Relaxed structures: amorphous SiO2/HfO2 with an oxide layer of 50% La and 50% Tc

Each slab has the added oxide between SiO2 below and HfO2 above. Learned potentials melted, quenched and relaxed it. DFT then relaxed only its middle, for up to 12 steps.

A slab (Hf24La4O116Si24Tc4), relaxed in r2SCAN:
172
Lattice="10.5 0 0 0 10.5 0 0 0 31" pbc="T T F"
O 8.393 4.509 5.122
O 8.244 7.063 5.112
O 7.973 9.884 5.197
O 0.347 5.81 5.333
O 7.394 2.097 5.464
O 5.726 4.216 5.597
O 3.001 4.612 5.626
Si 9.213 5.822 5.648
O 9.852 1.128 5.8
Si 7.237 3.66 5.901
Si 8.248 0.815 5.973
O 0.649 3.451 6.044
Si 8.273 8.459 5.953
Si 1.443 4.853 6.136
O 4.195 2.248 6.233
Si 4.308 3.884 6.32
O 9.821 8.393 6.39
Si 0.405 1.994 6.68
O 1.873 1.411 6.931
O 1.326 9.439 7.2
Si 3.43 1.327 7.321
O 9.158 5.789 7.275
O 7.431 8.527 7.369
O 3.8 10.243 7.425
O 7.784 0.582 7.526
O 7.485 3.846 7.513
O 1.698 5.361 7.667
Si 0.031 8.687 7.793
O 4.382 4.26 7.924
O 3.086 7.684 7.987
Si 2.68 9.255 8.048
O 10.147 2.132 8.076
Si 8.338 4.94 8.371
Si 7.905 9.722 8.407
Si 1.965 6.646 8.606
O 0.535 7.417 8.663
O 9.495 9.501 8.737
O 3.798 1.893 8.793
O 1.796 3.458 9.145
Si 3.453 3.453 9.071
Si 0.198 3.04 9.348
O 9.54 4.219 9.332
O 7.394 5.84 9.323
O 2.294 9.643 9.577
O 6.954 9.766 9.679
O 2.457 6.25 10.071
O 5.059 6.684 10.403
O 4.047 3.896 10.49
Si 6.628 6.345 10.66
O 0.363 2.208 10.778
Si 3.6 6.8 11.091
Si 7.23 9.339 11.218
Si 2.217 9.508 11.189
O 7.287 7.698 11.258
O 3.331 8.328 11.557
O 2.547 0.588 11.689
O 6.733 5.139 11.736
O 8.549 9.989 11.794
O 0.878 9.115 11.933
Si 1.42 1.814 11.971
Si 3.63 4.076 12.034
O 5.984 9.935 12.098
O 3.488 5.696 12.309
O 2.366 3.116 12.37
O 0.735 5.452 12.776
O 4.864 3.62 12.971
Si 6.279 4.449 13.122
O 0.766 1.306 13.355
O 7.363 3.259 13.424
La 9.845 9.726 13.509
Si 6.02 9.988 13.713
O 9.399 7.138 13.924
Tc 0.065 5.936 14.226
O 4.594 9.406 14.242
O 6.113 1.052 14.289
O 6.125 5.54 14.284
O 7.115 8.99 14.348
La 2.9 0.517 14.538
Si 7.357 2.08 14.517
O 8.72 1.262 14.71
O 9.827 4.564 14.992
O 1.433 9.373 15.184
O 1.289 6.634 15.272
La 5.552 7.449 15.256
O 7.32 3.03 15.933
O 1.696 1.758 16.12
La 10.078 2.408 16.249
O 9.214 8.72 16.349
O 1.361 4.263 16.753
O 3.681 8.242 16.845
Hf 1.711 8.275 16.76
O 7.013 5.735 16.914
O 3.992 0.483 16.971
O 6.412 9.164 17.081
O 3.692 5.696 17.307
Tc 7.167 4.129 17.443
Tc 8.117 9.379 17.476
O 8.501 0.522 17.729
O 5.571 3.402 17.702
O 8.826 3.818 17.845
Hf 2.457 1.323 17.93
Tc 2.36 4.905 17.965
O 1.125 6.513 18.048
O 1.512 9.854 17.966
O 3.167 3.308 18.376
Hf 4.426 9.487 18.351
O 0.613 1.956 18.722
O 8.312 8.468 18.896
O 6.961 4.397 19.398
O 3.299 0.402 19.556
O 3.264 8.361 19.588
O 5.994 1.32 19.727
Hf 5.323 3.133 19.807
O 2.016 5.109 19.799
O 5.806 8.904 19.762
Hf 0.191 6.373 19.998
O 0.185 8.297 19.952
Hf 1.587 9.644 20.188
O 9.964 4.357 20.296
Hf 0.04 2.331 20.542
O 8.586 6.413 20.621
O 8.603 2.336 20.897
O 3.813 3.562 20.932
Hf 7.385 8.084 20.962
Hf 8.18 4.428 21.247
O 8.165 9.9 21.213
O 0.448 0.497 21.372
Hf 7.06 1.005 21.354
Hf 4.349 8.743 21.386
O 6.351 3.238 21.626
O 1.251 6.435 21.735
O 5.535 7.118 21.677
Hf 2.535 4.685 21.788
O 2.467 9.225 21.846
O 1.239 3.195 21.972
O 5.673 10.146 22.12
O 7.619 7.537 22.891
O 9.256 4.42 23.096
O 9.957 8.52 23.101
O 4.216 4.937 23.36
Hf 0.141 10.467 23.434
O 4.233 1.558 23.52
O 6.847 1.556 23.469
O 9.554 1.66 23.498
O 6.744 5.002 23.479
O 4.283 8.407 23.484
O 1.462 5.03 23.703
Hf 0.792 7.026 23.686
Hf 5.723 3.284 23.856
Hf 5.829 6.817 23.886
O 1.533 1.371 24.027
Hf 0.391 3.228 23.963
O 1.555 8.975 24.233
Hf 5.63 10.496 24.198
Hf 8.405 8.239 24.557
O 6.429 8.765 24.688
Hf 8.316 4.931 24.881
O 9.708 6.663 24.893
Hf 8.183 1.617 25.034
Hf 3.009 5.033 25.005
O 9.143 10.138 24.996
Hf 3.249 8.38 25.142
Hf 3.109 1.753 25.166
O 4.356 3.354 25.396
O 7.077 3.369 25.364
O 4.434 6.645 25.405
O 7.278 6.604 25.383
O 1.98 6.788 25.447
O 9.552 3.287 25.515
O 1.878 3.363 25.568
O 3.81 10.334 25.591
O 6.567 0.674 25.773

A slab (Hf24La4O116Si24Tc4), relaxed in r2SCAN:
172
Lattice="10.5 0 0 0 10.5 0 0 0 31" pbc="T T F"
O 4.413 2.258 5.304
O 3.94 5.146 5.354
O 2.058 3.404 5.493
O 4.41 7.723 5.609
O 5.436 10.142 5.696
O 2.868 0.084 5.765
Si 3.628 3.621 5.838
O 1.858 6.798 5.764
O 9.622 7.086 5.812
O 0.536 1.276 6.002
O 7.02 7.79 5.97
Si 4.308 0.776 6.053
Si 3.434 6.524 6.09
O 0.703 9.109 6.183
O 10.113 3.799 6.334
Si 5.616 8.594 6.26
Si 0.883 2.815 6.422
O 7.891 5.193 6.443
Si 0.564 7.515 6.44
Si 1.424 10.497 6.502
Si 8.194 6.815 6.564
Si 8.693 3.921 7.107
O 8.135 2.381 7.155
O 3.928 3.719 7.427
O 4.317 1.161 7.645
O 3.536 6.479 7.7
O 1.507 2.741 7.939
O 5.439 8.671 7.876
O 0.491 7.145 8.037
O 1.609 0.13 8.123
O 8.406 7.182 8.144
O 6.822 0.281 8.173
Si 7.302 1.797 8.439
Si 4.563 2.6 8.382
O 6.127 2.892 8.479
O 8.848 4.271 8.668
Si 1.221 1.483 8.926
Si 6.03 9.64 9.027
Si 9.74 7.282 9.083
Si 3.526 6.765 9.306
O 10.373 1.444 9.823
O 4.155 2.976 9.881
O 2.575 7.923 9.917
O 7.787 1.756 9.972
O 3.095 5.353 9.989
O 4.968 7.007 9.982
O 9.706 8.567 10.033
O 6.908 8.698 10.043
O 5.046 10.407 10.013
O 2.351 1.409 10.117
Si 8.531 4.983 10.079
O 7.272 5.999 10.079
O 9.816 6.003 10.128
Si 6.42 7.228 10.616
Si 3.709 4.177 10.841
O 10.46 3.664 11.177
O 7.934 4.031 11.271
Si 10.359 2.087 11.36
Si 7.743 2.437 11.421
Si 2.484 1.905 11.635
Si 2.374 8.221 11.554
O 2.488 3.563 11.739
Si 9.965 8.677 11.655
O 1.015 9.126 11.749
O 4.885 4.205 11.981
La 5.522 9.942 12.104
O 8.993 1.766 12.18
O 6.456 7.481 12.216
O 3.58 9.046 12.205
O 1.075 1.519 12.323
O 6.406 2.046 12.258
O 2.2 6.784 12.264
O 3.915 1.597 12.373
O 9.832 7.214 12.426
O 8.812 9.464 12.462
La 0.654 5.3 12.626
Si 5.037 2.79 12.806
La 8.12 7.744 13.824
O 5.004 2.903 14.366
O 6.432 9.662 14.67
O 9.382 5.684 14.763
O 1.856 5.342 14.926
O 4.624 5.751 15.187
O 7.532 3.978 15.277
Tc 3.099 5.988 15.913
O 8.822 9.785 16.004
Tc 8.314 5.255 16.134
O 7.543 6.817 16.109
Tc 7.205 10.285 16.099
O 7.04 1.477 16.211
O 2.813 7.606 16.243
O 2.909 2.507 16.483
La 5.365 3.421 16.504
O 0.41 1.47 16.741
O 9.552 4.869 17.34
O 3.216 5.021 17.379
Tc 1.866 1.651 17.54
O 6.828 4.799 17.531
O 6.466 9.621 17.49
O 2.739 0.126 17.6
O 1.758 3.033 18.792
O 4.852 3.43 19.112
O 1.14 0.746 19.328
O 1.262 8.709 19.34
O 4.846 0.691 19.377
O 8.321 0.693 19.376
O 8.298 3.49 19.351
O 1.297 5.705 19.387
O 4.805 5.933 19.42
O 8.29 6.02 19.419
O 4.774 8.711 19.356
O 8.344 8.737 19.374
Hf 9.89 4.791 19.523
Hf 3.161 4.712 19.572
Hf 6.586 4.704 19.59
Hf 3.095 9.825 19.653
Hf 6.553 9.888 19.698
Hf 10.022 9.845 19.789
Hf 4.846 2.083 20.804
Hf 8.324 2.082 20.81
O 10.245 3.225 20.824
Hf 1.3 7.248 20.84
Hf 1.359 2.052 20.886
Hf 4.801 7.316 20.883
Hf 8.285 7.349 20.91
O 3.059 3.222 20.994
O 6.534 3.198 21.05
O 3.019 8.406 21.124
O 6.538 8.476 21.145
O 10.075 8.444 21.216
O 3.02 0.64 21.256
O 6.575 0.69 21.307
O 10.075 0.688 21.341
O 3.047 5.906 21.29
O 6.565 5.947 21.318
O 10.03 5.922 21.284
O 1.306 1.822 22.98
O 4.807 1.82 22.978
O 8.307 1.819 22.978
O 1.306 7.072 22.988
O 4.805 7.07 22.983
O 8.311 7.069 22.985
O 1.308 4.546 23.18
O 4.807 4.546 23.179
O 8.31 4.544 23.178
O 1.309 9.795 23.177
O 4.809 9.794 23.175
O 8.312 9.793 23.178
Hf 3.059 0.409 23.463
Hf 6.561 0.407 23.462
Hf 10.06 0.409 23.464
Hf 3.058 5.661 23.471
Hf 6.559 5.658 23.469
Hf 10.059 5.66 23.472
Hf 1.307 3.073 24.566
Hf 4.808 3.07 24.564
Hf 8.309 3.07 24.564
Hf 1.308 8.325 24.57
Hf 4.809 8.323 24.567
Hf 8.311 8.322 24.569
O 3.06 1.778 24.934
O 6.558 1.778 24.932
O 10.056 1.777 24.937
O 3.064 7.029 24.942
O 6.556 7.03 24.937
O 10.056 7.027 24.946
O 3.057 4.219 24.994
O 6.558 4.219 24.992
O 10.058 4.218 24.994
O 3.058 9.471 24.99
O 6.56 9.471 24.989
O 10.061 9.469 24.993

A slab (Hf24La4O116Si24Tc4), relaxed in r2SCAN:
172
Lattice="10.5 0 0 0 10.5 0 0 0 31" pbc="T T F"
O 0.461 9.756 5.212
O 0.655 1.933 5.318
O 9.621 7.134 5.407
O 3.019 0.403 5.645
O 9.746 4.379 5.711
Si 1.363 0.512 5.822
Si 9.87 8.713 5.906
O 8.379 9.39 5.896
Si 10.28 2.947 6.302
O 5.738 10.232 6.325
Si 9.252 5.818 6.355
Si 4.124 10.233 6.702
O 8.962 2.128 6.84
O 7.651 5.815 6.761
O 4.944 6.432 6.839
O 3.642 8.702 6.763
Si 7.14 9.61 6.953
O 2.16 6.698 7.302
O 1.25 0.537 7.438
O 0.056 8.493 7.359
Si 3.674 7.267 7.474
O 0.745 3.134 7.618
Si 6.43 6.566 7.553
O 6.796 8.162 7.616
O 10.139 5.967 7.712
Si 0.728 7.141 7.954
O 7.773 0.113 8.066
O 4.055 0.388 8.196
Si 8.644 1.46 8.292
Si 0.999 1.764 8.475
O 4.779 2.814 9.02
O 10.054 1.341 9.095
O 6.143 5.999 9.075
O 3.961 7.389 9.069
Si 3.865 1.538 9.336
O 2.248 1.936 9.433
O 1.04 7.345 9.53
O 7.747 2.078 9.575
Si 5.143 6.962 10.045
La 6.131 3.891 10.507
O 5.894 8.226 10.611
O 4.191 0.812 10.725
O 7.506 10.156 10.924
Si 7.648 1.267 11.05
Si 1.108 6.899 11.091
O 4.688 6.01 11.249
O 2.093 5.606 11.302
O 10.092 6.502 11.441
O 3.99 3.638 11.666
O 7.745 5.222 11.704
Si 6.871 8.888 11.695
O 9.028 1.485 11.855
O 6.47 1.984 11.856
Si 3.482 5.121 11.975
O 1.717 8.05 12.059
O 7.948 7.824 12.243
Si 8.701 6.349 12.251
O 10.444 9.856 12.427
La 4.156 1.529 12.758
Si 9.464 0.46 13.016
O 5.977 9.435 12.981
Si 1.354 9.278 13.074
O 2.473 10.471 13.127
O 3.565 5.339 13.583
O 9.311 6.128 13.802
O 8.187 10.358 13.838
O 10.192 1.375 14.138
O 2.543 2.941 14.251
Si 6.752 9.873 14.355
O 1.318 5.484 14.564
O 1.101 9.027 14.638
Si 2.715 4.469 14.687
O 6.534 5.766 14.707
O 9.36 3.826 14.816
O 5.839 0.437 15.172
Si 9.53 2.263 15.325
Tc 10.172 5.405 15.308
O 6.954 8.557 15.324
La 1.944 0.488 15.51
Tc 6.197 6.962 15.829
O 8.086 1.867 15.883
O 4.546 7.131 15.917
O 3.267 4.607 16.209
O 9.428 6.575 16.326
O 0.229 2.103 16.388
O 4.016 1.854 16.486
O 3.836 9.826 16.471
Si 4.906 0.473 16.59
O 0.381 4.584 16.705
O 9.938 9.235 17.172
O 6.791 6.513 17.369
O 5.836 3.512 17.623
Hf 7.389 2.298 17.705
Hf 3.896 3.454 17.679
O 1.761 7.934 17.694
O 5.869 0.67 17.926
O 8.656 3.847 17.922
O 1.611 0.071 18.051
Hf 0.029 3.001 18.213
Tc 0.666 9.044 18.289
O 9.193 1.338 18.412
O 2.075 2.674 18.419
La 8.829 5.921 18.946
O 0.206 4.631 19.506
O 10.304 7.854 19.491
O 4.216 4.84 19.657
O 6.755 4.813 19.748
Hf 2.183 1.162 19.831
O 4.076 2.2 19.752
O 4.42 7.314 19.797
O 7.22 2.125 19.912
O 6.947 7.188 20.021
O 7.359 10.1 19.977
Hf 5.558 0.714 20.212
O 0.28 2.131 20.184
O 0.64 10.055 20.16
O 3.597 10.169 20.18
Hf 9.006 0.842 20.342
Tc 5.501 5.951 20.382
Hf 3.709 3.469 21.436
Hf 0.243 3.812 21.354
O 8.884 4.652 21.36
Hf 3.885 8.553 21.359
Hf 7.351 8.663 21.428
Hf 7.284 3.494 21.454
Hf 0.116 8.489 21.453
O 2.083 4.553 21.591
O 5.573 9.745 21.661
O 9.095 9.829 21.729
O 2.316 1.915 21.781
O 5.465 4.757 21.844
O 2.039 7.805 21.796
O 5.543 2.07 21.869
O 8.879 2.131 21.914
O 5.475 7.218 21.938
O 9.021 7.327 21.882
O 0.284 3.246 23.548
O 3.781 3.248 23.546
O 7.283 3.248 23.546
O 0.287 8.499 23.542
O 3.785 8.498 23.544
O 7.287 8.499 23.543
O 0.284 0.719 23.742
O 3.784 0.721 23.739
O 7.286 0.723 23.74
O 0.281 5.971 23.742
O 3.785 5.971 23.741
O 7.282 5.971 23.741
Hf 2.033 1.835 24.03
Hf 5.535 1.835 24.028
Hf 9.035 1.836 24.031
Hf 2.033 7.085 24.026
Hf 5.534 7.086 24.027
Hf 9.031 7.085 24.028
Hf 0.282 4.498 25.132
Hf 3.783 4.498 25.131
Hf 7.281 4.498 25.13
Hf 0.284 9.746 25.129
Hf 3.784 9.749 25.128
Hf 7.285 9.749 25.128
O 2.034 3.203 25.503
O 5.533 3.202 25.5
O 9.035 3.204 25.503
O 2.033 8.453 25.497
O 5.536 8.454 25.498
O 9.034 8.454 25.499
O 2.034 0.394 25.556
O 5.533 0.395 25.552
O 9.033 0.395 25.557
O 2.033 5.644 25.553
O 5.533 5.644 25.555
O 9.03 5.644 25.556

A slab (Hf24La4O116Si24Tc4), relaxed in r2SCAN:
172
Lattice="10.5 0 0 0 10.5 0 0 0 31" pbc="T T F"
O 3.448 8.718 5.213
O 6.03 9.548 5.343
O 0.634 7.739 5.368
O 8.596 8.468 5.702
O 4.009 0.845 5.81
Si 2.166 7.961 5.939
Si 4.506 9.771 5.925
O 7.993 0.663 5.975
O 9.42 3.087 6.093
Si 7.485 9.611 6.116
O 9.349 5.873 6.185
O 2.666 6.396 6.165
O 3.148 3.468 6.277
Si 9.773 7.464 6.258
O 10.472 0.589 6.359
Si 9.185 1.55 6.653
Si 3.411 1.947 6.872
Si 9.834 4.478 6.899
Si 2.521 4.906 6.873
O 0.948 4.583 7.047
O 1.863 9.152 7.054
Si 1.078 0.036 7.415
O 2.069 1.305 7.53
O 4.611 9.432 7.522
O 7.209 9.273 7.679
O 10.144 7.732 7.835
O 4.399 2.02 8.17
O 3.348 5.159 8.231
O 8.902 1.745 8.253
O 9.188 4.302 8.387
Si 5.838 8.989 8.477
O 0.243 10.16 8.755
O 5.655 7.423 8.865
Si 10.129 8.698 9.167
Si 9.313 2.924 9.273
Si 3.992 2.174 9.791
O 6.73 5.122 9.838
Si 3.301 5.194 9.845
O 0.281 2.665 9.881
O 8.702 8.846 9.938
O 6.128 9.619 9.983
Si 5.905 6.474 10.119
O 2.613 1.432 10.242
O 3.754 3.702 10.236
O 0.597 7.972 10.187
O 1.852 5.697 10.306
O 8.182 2.978 10.413
O 4.401 6.138 10.554
O 5.175 1.666 10.844
Si 7.387 8.873 10.871
Si 1.26 2.018 11.021
Si 7.467 4.284 11.025
Si 1.259 6.93 11.193
O 6.742 7.385 11.153
O 8.536 5.209 11.735
O 0.56 0.806 11.822
O 2.408 7.805 11.932
O 6.31 3.79 12.039
O 1.645 3.151 12.104
Si 5.534 2.421 12.298
O 0.257 6.342 12.29
O 7.383 9.51 12.323
La 4.828 9.794 12.483
O 3.14 5.586 12.883
Si 9.43 5.723 12.983
O 4.16 2.551 13.085
O 2.53 10.34 13.09
O 6.372 1.39 13.239
Si 3.044 7.149 13.305
O 4.506 7.849 13.478
Hf 2.775 3.848 13.55
Tc 0.929 0.272 13.688
O 10.35 9.449 13.727
O 8.655 6.812 13.841
O 9.829 4.425 13.852
O 10.365 1.843 14.018
O 7.019 4.459 14.646
La 8.02 8.738 14.616
O 2.25 7.4 14.652
O 5.72 9.945 14.736
Si 10.427 3.275 14.793
Si 6.358 0.956 14.873
O 1.492 3.672 15.095
O 4.27 4.616 15.071
O 1.48 0.423 15.29
O 7.864 0.769 15.455
O 5.462 1.962 15.731
Tc 5.836 5.062 15.663
O 6.056 6.784 15.749
La 3.805 8.233 16.134
O 9.693 3.237 16.237
O 9.443 8.47 16.651
Hf 8.751 1.74 17.215
O 6.055 4.312 17.203
O 3.245 6.309 17.238
O 1.554 8.519 17.322
O 10.156 0.347 17.377
O 3.038 2.462 17.634
La 1.717 4.409 17.627
Hf 5.076 2.29 17.699
Tc 0.054 9.154 17.816
O 6.966 1.561 18.068
O 4.573 8.322 18.316
O 4.409 0.574 18.53
O 3.713 4.528 18.94
O 9.138 2.325 19.035
Hf 3.679 6.718 19.193
O 1.426 10.256 19.224
O 9.982 8.537 19.277
Hf 2.535 1.403 19.378
O 1.488 6.088 19.367
O 1.114 2.811 19.462
O 6.877 9.416 19.545
O 5.578 3.021 19.573
O 5.544 5.995 19.804
Hf 4.893 9.633 19.865
Hf 7.317 2.097 20.201
O 8.873 6.355 20.506
O 3.364 8.283 20.532
Tc 4.311 4.213 20.625
O 3.436 0.288 20.869
Hf 10.187 2.499 20.913
Hf 0.281 6.126 20.927
O 8.758 0.808 21.027
O 3.362 2.844 20.974
O 8.294 3.568 20.986
Hf 7.05 6.027 21.149
O 3.408 5.536 21.243
Hf 1.862 9.573 21.216
Hf 7.656 9.678 21.293
O 6.163 0.534 21.4
O 0.803 0.85 21.633
O 0.41 4.283 21.661
O 5.8 4.349 21.705
O 0.693 7.917 21.688
O 6.446 7.852 21.679
O 7.284 2.542 23.341
O 2.034 2.552 23.34
O 2.036 6.041 23.335
O 7.285 6.044 23.338
O 2.036 9.544 23.34
O 7.286 9.538 23.341
O 4.758 2.542 23.534
O 10.007 2.547 23.532
O 4.76 6.042 23.531
O 10.009 6.044 23.528
O 4.76 9.541 23.532
O 10.011 9.547 23.534
Hf 0.624 0.797 23.824
Hf 5.875 0.791 23.825
Hf 0.627 4.296 23.822
Hf 5.875 4.293 23.824
Hf 0.627 7.793 23.819
Hf 5.878 7.791 23.824
Hf 3.29 2.543 24.923
Hf 8.54 2.544 24.924
Hf 3.291 6.041 24.92
Hf 8.543 6.042 24.922
Hf 3.291 9.54 24.922
Hf 8.541 9.542 24.923
O 1.998 0.799 25.294
O 4.438 0.79 25.347
O 7.247 0.792 25.294
O 9.688 0.795 25.35
O 1.999 4.299 25.297
O 4.44 4.292 25.348
O 7.25 4.296 25.294
O 9.691 4.294 25.347
O 1.999 7.793 25.291
O 4.44 7.791 25.348
O 7.25 7.793 25.298
O 9.691 7.792 25.344

A slab (Hf24La4O116Si24Tc4), relaxed in r2SCAN:
172
Lattice="10.5 0 0 0 10.5 0 0 0 31" pbc="T T F"
O 0.962 0.732 5.311
O 6.463 9.793 5.258
O 8.982 10.395 5.319
O 3.79 0.089 5.539
O 8.366 7.775 5.496
O 9.45 2.54 5.559
O 7.145 3.904 5.639
Si 7.912 9.303 5.837
Si 9.97 1.032 5.919
O 9.337 5.275 5.869
O 4.889 5.607 5.942
O 4.597 8.189 5.986
Si 5.062 9.721 6.096
Si 2.286 0.317 6.175
O 4.737 3.018 6.182
Si 8.681 3.822 6.207
Si 5.747 4.28 6.373
Si 9.066 6.73 6.551
Si 4.341 6.861 6.847
O 0.046 7.358 6.881
O 1.889 9.407 6.887
O 2.49 1.681 7.049
O 2.732 6.909 7.192
Si 3.699 2.698 7.371
Si 1.471 7.931 7.444
O 9.979 0.842 7.535
O 7.829 9.237 7.47
O 5.452 10.163 7.635
O 8.748 3.639 7.826
O 8.011 6.479 7.81
O 3.157 4.156 7.912
O 6.177 4.528 7.924
O 5.326 6.929 8.156
Si 6.609 5.971 8.531
Si 6.807 9.943 8.525
O 4.516 2.015 8.59
O 0.675 4.201 8.55
O 7.676 0.761 8.959
Si 9.309 0.82 9.012
O 1.214 8.114 9.01
Si 9.736 3.71 9.093
Si 2.155 4.201 9.178
O 9.722 2.218 9.752
O 9.851 9.986 9.777
O 6.475 9.157 9.886
O 2.454 2.844 10.021
Si 3.998 2.241 10.146
O 9.342 4.871 10.148
O 2.35 5.509 10.125
O 6.792 5.93 10.112
Si 0.34 8.765 10.185
O 4.808 3.508 10.814
O 9.962 7.519 10.808
O 4.187 8.776 11.123
O 4.086 1.062 11.179
O 1.44 9.377 11.188
Si 9.727 5.968 11.274
Si 5.772 9.016 11.336
Si 2.126 5.758 11.72
Si 6.862 6.144 11.697
O 6.468 7.679 12.029
Si 2.762 8.81 11.952
O 0.555 5.448 12.059
O 8.401 5.999 12.226
O 2.442 7.238 12.21
Si 4.634 4.129 12.276
O 3.154 4.798 12.526
O 5.814 5.213 12.456
O 6.225 10.048 12.499
O 2.941 9.647 13.277
La 4.422 0.749 13.451
O 4.716 3.143 13.545
La 7.484 8.646 14.226
O 7.941 3.095 14.689
O 6.929 6.568 14.759
O 0.179 7.21 14.993
O 8.067 0.374 15.15
O 5.231 9.136 15.096
La 4.231 4.161 15.649
O 5.683 1.762 15.666
Tc 7.423 1.876 15.729
O 2.623 1.963 15.717
O 1.621 4.97 15.676
O 2.444 8.816 15.684
O 4.089 6.583 15.902
Tc 3.99 8.322 16.081
Tc 0.448 6.091 16.218
O 9.405 5.287 16.545
Hf 7.407 5.986 16.482
O 8.279 8.081 16.574
O 6.215 4.441 16.747
O 7.956 2.221 17.301
Tc 2.313 1.994 17.437
O 1.036 6.843 17.643
O 3.822 2.913 17.702
O 4.2 8.775 17.655
O 1.752 0.34 17.755
O 1.031 3.06 17.777
O 6.447 7.106 17.899
Si 7.483 8.45 17.95
O 6.915 9.94 18.093
La 6.135 3.342 19.054
O 8.093 8.043 19.411
O 4.986 1.329 19.619
O 2.479 1.825 19.583
O 2.352 5.025 19.679
O 10.403 5.149 19.735
O 5 5.311 19.667
O 2.534 8.539 19.665
O 0.07 8.619 19.739
O 0.004 1.481 19.803
O 7.62 4.976 19.899
Hf 1.283 10.255 19.948
Hf 1.303 6.84 19.984
O 5.451 8.583 20.031
Hf 6.375 10.476 20.025
Hf 1.079 3.398 20.083
Hf 6.409 6.717 20.136
O 7.548 1.807 20.161
Hf 9.128 1.379 21.239
Hf 3.748 5.044 21.237
Hf 9.077 5.23 21.223
Hf 9.136 8.504 21.198
Hf 3.838 8.58 21.248
Hf 3.799 1.648 21.256
O 7.938 10.123 21.291
O 2.637 10.38 21.393
O 2.635 6.825 21.492
O 2.422 3.317 21.583
O 5.035 3.321 21.621
O 10.049 3.33 21.612
O 7.878 6.887 21.599
O 10.452 6.822 21.655
O 10.444 10.251 21.698
O 5.119 6.749 21.763
O 5.126 10.413 21.753
O 3.958 1.566 23.382
O 9.211 1.571 23.368
O 3.958 5.055 23.389
O 9.211 5.067 23.368
O 3.961 8.553 23.381
O 9.213 8.565 23.365
O 1.236 1.567 23.577
O 6.481 1.567 23.565
O 1.236 5.066 23.58
O 6.483 5.065 23.571
O 1.239 8.568 23.572
O 6.485 8.563 23.562
Hf 0.12 3.317 23.86
Hf 5.364 3.315 23.867
Hf 0.122 6.817 23.856
Hf 5.366 6.813 23.866
Hf 0.123 10.317 23.857
Hf 5.368 10.314 23.859
Hf 7.954 8.567 24.948
Hf 2.703 1.563 24.968
Hf 7.952 1.568 24.95
Hf 2.701 5.062 24.973
Hf 7.955 5.068 24.953
Hf 2.703 8.563 24.966
O 3.994 3.308 25.346
O 9.242 3.321 25.325
O 3.994 6.812 25.341
O 9.243 6.821 25.32
O 3.995 10.309 25.329
O 9.242 10.318 25.318
O 1.551 3.315 25.397
O 6.803 3.317 25.387
O 1.551 6.818 25.393
O 6.803 6.821 25.387
O 1.552 10.315 25.394
O 6.803 10.317 25.38
